Relaxed surfaces of BSi2Li (P42/nmc)

Miller indices refer to the conventional cell with roughly a = 6.8 Å, c = 8.8 Å. A slab's termination, or an adsorbate's site, needn't be the most stable one. Unless it was free, the lattice is the bulk crystal's, which may come from another functional.

A (001) slab (16 B, 16 Li and 32 Si atoms), relaxed in r2SCAN:
64
Lattice="6.8213 0 0 0 6.8213 0 0 0 30.352" pbc="T T F"
Li 3.411 2.005 6.954
Li 3.411 4.816 6.954
Si 1.242 3.411 7.495
Si 5.58 3.411 7.495
Si 1.173 0 7.732
Si 5.648 0 7.732
B 1.695 1.725 8.597
B 5.126 1.725 8.597
B 1.695 5.096 8.597
B 5.126 5.096 8.597
Si 3.411 1.246 9.587
Si 3.411 5.575 9.587
Si 0 1.262 9.67
Si 0 5.56 9.67
Li 1.705 3.411 10.077
Li 5.117 3.411 10.077
Li 1.673 0 11.416
Li 5.149 0 11.416
Si 3.411 2.16 11.837
Si 3.411 4.661 11.837
Si 0 2.186 11.992
Si 0 4.635 11.992
B 1.759 1.75 12.974
B 5.062 1.75 12.974
B 1.759 5.071 12.974
B 5.062 5.071 12.974
Si 2.176 0 13.975
Si 4.646 0 13.975
Si 2.149 3.411 14.104
Si 4.672 3.411 14.104
Li 0 1.67 14.52
Li 0 5.151 14.52
Li 3.411 1.741 15.832
Li 3.411 5.08 15.832
Si 1.262 0 16.248
Si 5.559 0 16.248
Si 1.235 3.411 16.377
Si 5.586 3.411 16.377
B 1.651 1.66 17.378
B 5.17 1.66 17.378
B 1.651 5.161 17.378
B 5.17 5.161 17.378
Si 3.411 1.225 18.36
Si 3.411 5.597 18.36
Si 0 1.25 18.515
Si 0 5.571 18.515
Li 1.738 3.411 18.936
Li 5.083 3.411 18.936
Li 1.706 0 20.275
Li 5.115 0 20.275
Si 3.411 2.149 20.682
Si 3.411 4.672 20.682
Si 0 2.165 20.765
Si 0 4.656 20.765
B 1.715 1.685 21.755
B 5.106 1.685 21.755
B 1.715 5.136 21.755
B 5.106 5.136 21.755
Si 2.237 3.411 22.62
Si 4.584 3.411 22.62
Si 2.169 0 22.857
Si 4.652 0 22.857
Li 0 1.405 23.399
Li 0 5.416 23.399

A (001) slab (16 B, 16 Li and 32 Si atoms), relaxed in r2SCAN:
64
Lattice="6.8213 0 0 0 6.8213 0 0 0 30.352" pbc="T T F"
Li 3.411 1.925 6.942
Li 3.411 4.897 6.942
Si 1.233 3.411 7.545
Si 5.589 3.411 7.545
Si 1.18 0 7.629
Si 5.641 0 7.629
B 1.691 1.709 8.585
B 5.13 1.709 8.585
B 1.691 5.112 8.585
B 5.13 5.112 8.585
Si 0 1.243 9.647
Si 3.411 1.239 9.576
Si 0 5.578 9.647
Si 3.411 5.582 9.576
Li 1.703 3.411 10.09
Li 5.118 3.411 10.09
Li 1.665 0 11.422
Li 5.156 0 11.422
Si 3.411 2.16 11.833
Si 3.411 4.662 11.833
Si 0 2.186 11.982
Si 0 4.635 11.982
B 1.76 1.753 12.972
B 5.062 1.753 12.972
B 1.76 5.069 12.972
B 5.062 5.069 12.972
Si 2.175 0 13.974
Si 4.646 0 13.974
Si 2.154 3.411 14.104
Si 4.667 3.411 14.104
Li 0 1.678 14.515
Li 0 5.143 14.515
Li 3.411 1.732 15.837
Li 3.411 5.089 15.837
Si 1.257 0 16.248
Si 5.565 0 16.248
Si 1.235 3.411 16.378
Si 5.586 3.411 16.378
B 1.651 1.658 17.38
B 5.17 1.658 17.38
B 1.651 5.163 17.38
B 5.17 5.163 17.38
Si 3.411 1.225 18.37
Si 3.411 5.596 18.37
Si 0 1.251 18.519
Si 0 5.57 18.519
Li 1.745 3.411 18.93
Li 5.076 3.411 18.93
Li 1.708 0 20.262
Li 5.114 0 20.262
Si 3.411 2.167 20.705
Si 3.411 4.654 20.705
Si 0 2.172 20.776
Si 0 4.649 20.776
B 1.72 1.702 21.767
B 5.102 1.702 21.767
B 1.72 5.119 21.767
B 5.102 5.119 21.767
Si 2.231 3.411 22.723
Si 4.59 3.411 22.723
Si 2.178 0 22.807
Si 4.643 0 22.807
Li 0 1.486 23.41
Li 0 5.335 23.41

A (101) slab (16 B, 16 Li and 32 Si atoms), relaxed in r2SCAN:
64
Lattice="6.8213 0 0 0 11.1544 0 0 0 24.0631" pbc="T T F"
Li 0 1.376 7.045
Li 1.845 4.803 7.359
Li 4.976 4.803 7.359
Si 1.134 9.895 7.522
Si 5.687 9.895 7.522
Si 3.411 6.918 7.652
Si 0 7.025 7.918
B 1.716 8.019 7.93
B 5.105 8.019 7.93
B 1.725 2.529 8.273
B 5.096 2.529 8.273
Si 2.191 0.593 8.61
Si 4.63 0.593 8.61
Li 3.411 9.243 8.837
Si 3.411 3.269 8.927
Si 0 3.148 8.973
Si 0 5.397 9.717
Si 3.411 5.555 9.719
Li 0 10.347 9.897
Si 1.243 7.917 9.988
Si 5.578 7.917 9.988
B 1.75 0.438 10.652
B 5.071 0.438 10.652
B 1.661 6.042 10.708
B 5.16 6.042 10.708
Si 0 1.467 10.988
Li 1.773 3.689 10.979
Li 5.048 3.689 10.979
Si 3.411 1.497 11.091
Si 2.18 9.726 11.376
Si 4.641 9.726 11.376
Li 3.411 7.218 11.697
Li 0 8.154 12.366
Si 1.23 5.646 12.687
Si 5.591 5.646 12.687
Si 0 2.72 12.972
Li 1.637 0.528 13.085
Li 5.184 0.528 13.085
Si 3.411 2.75 13.075
B 1.661 3.779 13.411
B 5.161 3.779 13.411
B 1.75 9.33 13.355
B 5.072 9.33 13.355
Si 2.167 7.454 14.075
Si 4.654 7.454 14.075
Li 3.411 5.025 14.166
Si 0 9.817 14.344
Si 3.411 9.975 14.346
Si 0 0.948 15.136
Si 3.411 1.07 15.09
Li 0 6.129 15.226
Si 1.22 3.624 15.453
Si 5.602 3.624 15.453
B 1.686 1.688 15.79
B 5.136 1.688 15.79
B 1.695 7.353 16.133
B 5.127 7.353 16.133
Si 3.411 8.347 16.145
Si 0 8.454 16.411
Si 2.277 5.477 16.541
Si 4.544 5.477 16.541
Li 1.566 10.569 16.704
Li 5.256 10.569 16.704
Li 3.411 2.842 17.018

A (201) slab (32 B, 32 Li and 64 Si atoms), relaxed in r2SCAN:
128
Lattice="6.8213 0 0 0 18.9233 0 0 0 26.3425" pbc="T T F"
Li 0 2.005 6.769
Li 0 11.491 6.967
Li 1.661 15.962 7.175
Li 5.16 15.962 7.175
Si 3.411 4.453 7.519
B 1.717 3.504 7.554
B 5.104 3.504 7.554
Si 0 4.404 7.587
Si 0 13.972 7.719
Si 3.411 14.019 7.739
B 1.715 13.05 7.773
B 5.106 13.05 7.773
Si 1.127 9.176 8.16
Si 5.694 9.176 8.16
Si 1.137 18.671 8.183
Si 5.684 18.671 8.183
Si 0 6.529 8.48
Si 2.186 1.885 8.614
Si 4.635 1.885 8.614
Si 3.411 6.515 8.585
Si 2.192 11.309 8.704
Si 4.63 11.309 8.704
B 1.681 7.412 9.089
B 5.141 7.412 9.089
B 1.666 17.019 9.248
B 5.155 17.019 9.248
Si 0 15.864 9.28
Si 3.411 15.952 9.278
Li 1.699 4.779 9.611
Li 5.122 4.779 9.611
Li 3.411 8.884 9.67
Li 3.411 18.554 9.679
Li 1.687 13.748 9.903
Li 5.134 13.748 9.903
Li 0 0.985 10.276
Li 0 10.236 10.28
B 1.753 2.415 10.667
B 5.068 2.415 10.667
B 1.759 11.64 10.733
B 5.062 11.64 10.733
Si 0 3.427 10.94
Si 3.411 3.503 11.025
Si 1.238 7.817 11.107
Si 5.583 7.817 11.107
Si 1.241 17.536 11.208
Si 5.581 17.536 11.208
Si 0 12.439 11.501
Si 3.411 12.548 11.516
Si 0 14.934 11.573
Si 3.411 15.059 11.582
Si 2.157 9.977 11.88
Si 4.664 9.977 11.88
Si 2.178 0.786 11.954
Si 4.643 0.786 11.954
B 1.651 15.848 12.358
B 5.17 15.848 12.358
Si 0 5.202 12.487
Si 3.411 5.307 12.549
B 1.657 6.373 12.508
B 5.165 6.373 12.508
Li 3.411 7.838 12.934
Li 1.658 3.167 13.034
Li 5.164 3.167 13.034
Li 3.411 17.25 12.955
Li 1.753 13.725 13.308
Li 5.068 13.725 13.308
Li 0 9.054 13.408
Li 0 18.565 13.388
B 1.754 10.519 13.835
B 5.067 10.519 13.835
Si 0 11.585 13.793
Si 3.411 11.69 13.856
B 1.76 1.045 13.984
B 5.061 1.045 13.984
Si 1.232 16.106 14.388
Si 5.589 16.106 14.388
Si 1.253 6.915 14.463
Si 5.568 6.915 14.463
Si 0 1.834 14.76
Si 3.411 1.959 14.769
Si 0 4.344 14.826
Si 3.411 4.453 14.842
Si 2.17 18.279 15.134
Si 4.651 18.279 15.134
Si 2.172 9.076 15.236
Si 4.649 9.076 15.236
Si 0 13.389 15.317
Si 3.411 13.466 15.402
B 1.652 5.252 15.61
B 5.169 5.252 15.61
B 1.658 14.477 15.676
B 5.163 14.477 15.676
Li 3.411 6.656 16.062
Li 3.411 15.908 16.067
Li 1.724 3.144 16.44
Li 5.098 3.144 16.44
Li 0 8.008 16.672
Li 1.712 12.113 16.732
Li 5.11 12.113 16.732
Li 0 17.261 16.664
Si 0 0.941 17.065
Si 3.411 1.028 17.062
B 1.745 18.797 17.094
B 5.076 18.797 17.094
B 1.73 9.48 17.253
B 5.091 9.48 17.253
Si 1.219 5.583 17.639
Si 5.602 5.583 17.639
Si 1.224 15.007 17.729
Si 5.597 15.007 17.729
Si 0 10.378 17.757
Si 3.411 10.364 17.863
Si 2.284 7.716 18.183
Si 4.538 7.716 18.183
Si 2.274 17.144 18.16
Si 4.547 17.144 18.16
Si 0 2.873 18.604
Si 3.411 2.92 18.623
B 1.696 3.842 18.569
B 5.126 3.842 18.569
Si 0 12.439 18.824
Si 3.411 12.489 18.756
B 1.693 13.389 18.788
B 5.128 13.389 18.788
Li 1.749 0.931 19.168
Li 5.072 0.931 19.168
Li 3.411 5.402 19.375
Li 3.411 14.887 19.574

A (100) slab (16 B, 16 Li and 32 Si atoms), relaxed in r2SCAN with the first 24 atoms held:
64
Lattice="6.8213 0 0 0 8.8255 0 0 0 26.4694" pbc="T T F"
Si 0 7.681 11.69
Si 3.411 7.821 11.674
B 1.649 0 12.09
B 5.172 0 12.09
Li 0 2.886 12.121
Li 3.411 1.527 12.171
B 1.762 4.413 12.202
B 5.06 4.413 12.202
Si 0 5.418 12.618
Si 3.411 5.557 12.602
Si 1.233 1.005 13.851
Si 5.588 1.005 13.851
Si 2.161 3.268 13.851
Si 4.66 3.268 13.851
Li 1.731 7.299 13.851
Li 5.091 7.299 13.851
Si 0 5.418 15.084
Si 3.411 5.557 15.101
Li 3.411 1.527 15.531
B 1.762 4.413 15.5
B 5.06 4.413 15.5
B 1.649 0 15.613
B 5.172 0 15.613
Li 0 2.886 15.582
Li 1.677 7.126 6.955
Li 5.144 7.126 6.955
Si 2.294 3.073 7.175
Si 4.527 3.073 7.175
Si 1.131 1.05 7.255
Si 5.69 1.05 7.255
Si 3.411 5.602 8.149
Si 0 5.476 8.17
B 1.755 4.481 8.546
B 5.066 4.481 8.546
Li 3.411 1.354 8.839
Li 0 3.033 8.762
B 1.661 8.701 8.829
B 5.16 8.701 8.829
Si 0 7.615 9.227
Si 3.411 7.709 9.237
Li 1.679 5.904 10.345
Li 5.142 5.904 10.345
Si 1.23 1.134 10.427
Si 5.592 1.134 10.427
Si 2.193 3.412 10.369
Si 4.628 3.412 10.369
Si 0 7.718 15.885
Si 3.411 7.83 16.043
Li 1.651 6.112 17.186
Li 5.17 6.112 17.186
Si 1.231 1.173 17.252
Si 5.591 1.173 17.252
Si 2.172 3.404 17.278
Si 4.649 3.404 17.278
B 1.663 8.669 18.702
B 5.158 8.669 18.702
Si 3.411 7.751 18.752
B 1.719 4.556 18.868
B 5.102 4.556 18.868
Li 3.411 1.625 19.022
Li 0 2.88 19.125
Si 0 7.722 19.067
Si 0 5.401 19.225
Si 3.411 5.442 19.224
